Relaxed structures: amorphous In74Zn26 oxide

A learned potential made each cell by melting and quenching, and DFT then relaxed it at 0 K.

A cell of the glass, with its volume free (In32O59Zn11), relaxed in r2SCAN+rVV10:
102
Lattice="10.9325 0 0 0 10.9325 0 0 0 10.9325" pbc="T T T"
In 2.225 4.966 0.123
In 1.058 9.519 0.051
O 9.03 2.282 0.242
O 1.097 3.173 0.22
O 6.144 1.398 0.333
O 0.329 0.396 0.609
O 3.96 3.749 0.619
O 8.273 10.419 0.618
In 4.453 7.477 0.821
O 8.496 7.506 0.794
Zn 7.178 6.153 0.856
O 2.929 0.867 1.036
In 7.147 3.076 1.113
In 10.173 3.938 1.052
O 5.125 9.6 1.184
O 2.655 8.676 1.345
O 0.497 5.625 1.376
O 10.881 8.347 1.496
O 8.397 4.704 1.811
O 3.112 6.065 1.822
In 9.636 0.623 1.885
Zn 1.665 2.054 1.898
In 6.631 10.73 1.996
O 5.889 6.576 2.298
In 1.507 7.256 2.407
In 3.541 10.316 2.375
O 10.698 2.394 2.589
In 4.206 4.442 2.61
Zn 9.068 8.392 2.594
O 7.793 1.4 2.707
O 6.091 3.652 2.916
O 2.607 3.12 3.384
O 7.315 9.246 3.405
O 4.985 0.637 3.462
O 9.815 10.163 3.572
In 7.667 5.139 3.669
O 2.108 10.831 3.72
O 8.947 6.879 4.143
In 6.033 7.719 4.141
In 6.487 2.042 4.255
O 3.968 5.458 4.43
O 1.211 7.692 4.384
O 4.247 8.755 4.397
In 10.251 2.665 4.602
O 8.283 3.466 4.689
In 2.801 1.569 4.846
In 0.621 9.847 4.774
Zn 10.693 6.499 4.933
O 0.143 4.584 5.002
In 2.152 4.696 5.074
Zn 5.024 10.354 5.17
O 6.574 5.961 5.252
In 8.238 10.164 5.261
O 0.778 1.331 5.442
O 6.598 0.438 5.702
Zn 2.962 7.901 5.676
O 9.11 1.457 6.01
O 5.853 3.064 6.065
O 7.033 8.472 6.105
O 3.075 3.235 6.225
In 4.868 4.948 6.262
O 3.85 0.49 6.366
In 8.277 6.758 6.435
O 9.995 9.755 6.352
O 1.603 9.187 6.624
O 2.762 6.129 6.664
In 7.911 2.972 6.789
O 10.401 6.791 6.889
In 10.687 0.746 7.178
O 8.581 4.805 7.416
O 4.124 8.457 7.458
In 5.19 1.635 7.571
Zn 10.876 8.54 7.687
Zn 2.238 2.749 7.908
O 5.654 5.708 8.002
In 2.918 10.249 7.951
In 6.019 7.923 8.062
O 0.336 3.144 8.156
In 10.595 5.077 8.188
O 1.548 0.879 8.44
O 6.959 2.263 8.492
In 2.754 7.089 8.542
O 7.978 7.236 8.554
O 3.994 3.029 8.85
O 9.675 0.628 8.95
O 6.999 10.06 8.994
O 4.412 0.302 9.155
Zn 7.708 5.312 9.156
O 1.099 6.048 9.456
O 2.297 8.929 9.468
Zn 4.931 4.678 9.6
O 10.384 8.61 9.606
In 7.824 0.927 9.834
In 0.157 1.767 9.928
O 9.545 5.078 10.092
O 3.726 6.162 10.126
In 8.258 8.803 10.072
O 5.832 7.95 10.211
Zn 5.362 9.892 10.153
O 6.604 4.672 10.638
In 4.139 1.846 10.665
In 10.385 6.848 10.87

A cell of the glass, with its volume free (In32O59Zn11), relaxed in r2SCAN+rVV10:
102
Lattice="11.1243 0 0 0 11.1243 0 0 0 11.1243" pbc="T T T"
O 6.122 2.159 0.316
O 9.596 9.876 0.41
O 4.011 0.172 0.456
In 7.553 3.582 0.739
In 5.097 9.458 0.723
In 8.067 8.481 0.763
O 0.867 3.785 1.019
O 3.094 6.542 1.139
O 8.776 1.917 1.296
Zn 2.309 10.685 1.315
O 0.506 0.27 1.361
O 6.906 10.509 1.398
In 10.847 2.196 1.533
O 6.192 7.786 1.502
In 4.405 2.089 1.566
In 5.254 5.844 1.57
Zn 2.231 4.831 1.755
O 3.595 9.408 2.165
O 4.067 4.08 2.338
O 7.15 4.891 2.262
In 10.286 10.072 2.337
O 2.913 1.023 2.653
In 7.632 0.842 2.812
O 8.636 8.441 2.843
In 2.811 7.66 2.99
O 5.623 1.296 3.226
O 10.189 5.683 3.385
O 0.451 8.762 3.376
O 4.784 6.707 3.493
O 0.222 2.746 3.602
O 2.065 5.764 3.554
In 6.642 7.843 3.631
O 9.384 0.18 3.73
In 4.281 10.673 3.771
In 8.422 4.639 3.935
O 8.047 2.577 4.132
In 9.978 7.552 4.169
In 2.079 1.876 4.302
In 3.949 4.968 4.336
O 6.067 9.69 4.298
O 3.021 8.902 4.628
In 0.585 4.762 4.656
Zn 1.183 9.909 4.747
Zn 6.153 2.297 4.856
O 7.432 6.322 4.862
In 9.97 1.819 5.063
O 3.645 0.778 5.295
O 2.456 3.685 5.33
O 0.831 0.604 5.364
O 5.368 3.926 5.527
O 9.892 4.061 5.529
Zn 6.18 10.334 6.082
O 9.712 7.763 6.153
O 6.618 1.071 6.262
O 4.146 6.08 6.341
O 0.807 6.077 6.412
In 6.298 5.715 6.544
In 3.176 7.958 6.521
O 1.525 9.472 6.592
In 2.619 0.122 6.959
In 9.889 5.541 7.02
O 9.739 1.501 7.073
In 3.707 3.81 7.073
O 4.401 9.624 7.068
O 7.485 9.713 7.41
In 0.119 8.355 7.503
Zn 8.762 0.003 7.626
O 7.976 4.874 7.552
O 3.708 1.824 7.806
In 6.13 1.904 8.036
O 6.562 7.17 8.193
Zn 1.419 5.815 8.326
O 5.55 3.902 8.356
O 2.069 7.677 8.372
O 11.012 4.188 8.487
O 10.087 6.955 8.596
O 10.109 9.837 8.632
In 8.479 8.309 8.712
In 5.683 9.206 8.66
In 9.627 2.695 8.823
O 2.768 4.499 8.802
O 2.026 10.974 9.036
O 7.991 1.409 9.091
O 5.535 0.268 9.241
In 7.184 5.499 9.42
Zn 2.628 9.158 9.52
In 3.623 1.034 9.765
Zn 4.364 4.144 9.966
In 1.27 3.6 10.112
O 4.349 8.625 10.127
O 7.218 9.405 10.132
O 11.039 1.809 10.224
O 8.752 4.193 10.261
Zn 10.059 5.818 10.29
In 0.036 10.732 10.305
O 0.838 5.835 10.374
O 8.419 6.905 10.565
In 7.186 0.42 10.718
O 3.247 2.8 10.854
O 5.795 5.01 10.891
Zn 1.731 7.305 11.103
O 1.429 9.195 11.12
